Relaxed structures from a DFT study of one Mn atom on free-standing monolayer 1T-SnS2 with two S vacancies, one in each face and as close as they can be

They can include metastable forms and reference structures, such as a clean host or a free molecule. Learned potentials proposed many of the starting structures, and made any amorphous part.

A slab (S30Sn16), relaxed in r2SCAN+rVV10:
46
Lattice="14.6204 0 0 -7.3102 12.6617 0 0 0 17" pbc="T T F"
S 4.743 2.765 6.819
S 11.768 2.757 6.761
S -4.456 12.163 6.871
S 0.872 2.58 6.984
S 8.261 2.66 6.959
S -0.888 5.836 7.015
S -2.746 8.968 7.02
S -0.847 12.133 6.975
Sn 13.52 0.895 7.093
S 2.708 5.789 7.066
S 6.425 5.907 7.073
S 10.073 5.855 7.065
S 0.94 8.956 7.078
S 2.839 12.027 7.095
S 4.588 9.064 7.225
S 8.161 9.131 7.235
Sn 2.944 1.652 8.046
Sn 10.153 1.583 8.346
Sn 6.487 1.592 8.411
Sn -2.745 11.1 8.412
Sn -2.663 4.731 8.502
Sn 4.588 4.767 8.455
Sn 8.27 4.759 8.479
Sn -0.927 7.91 8.515
Sn -4.567 7.962 8.548
Sn 0.89 11.082 8.5
Sn 0.82 4.677 8.559
Sn 2.704 7.853 8.57
Sn 6.417 7.918 8.663
Sn -6.432 11.223 8.785
Sn 4.425 10.937 8.911
S 12.328 0.591 9.52
S 4.548 0.597 9.789
S 2.739 3.491 9.8
S 8.318 0.557 9.894
S 10.101 3.615 9.886
S 6.418 3.674 9.895
S -0.952 10.065 9.935
S -0.955 3.759 9.967
S 0.905 6.84 10
S 4.531 6.768 10.02
S 8.267 6.814 10.029
S -2.758 6.891 9.964
S -4.494 10.081 10.012
S 6.271 9.881 10.239
S 2.569 9.979 10.155
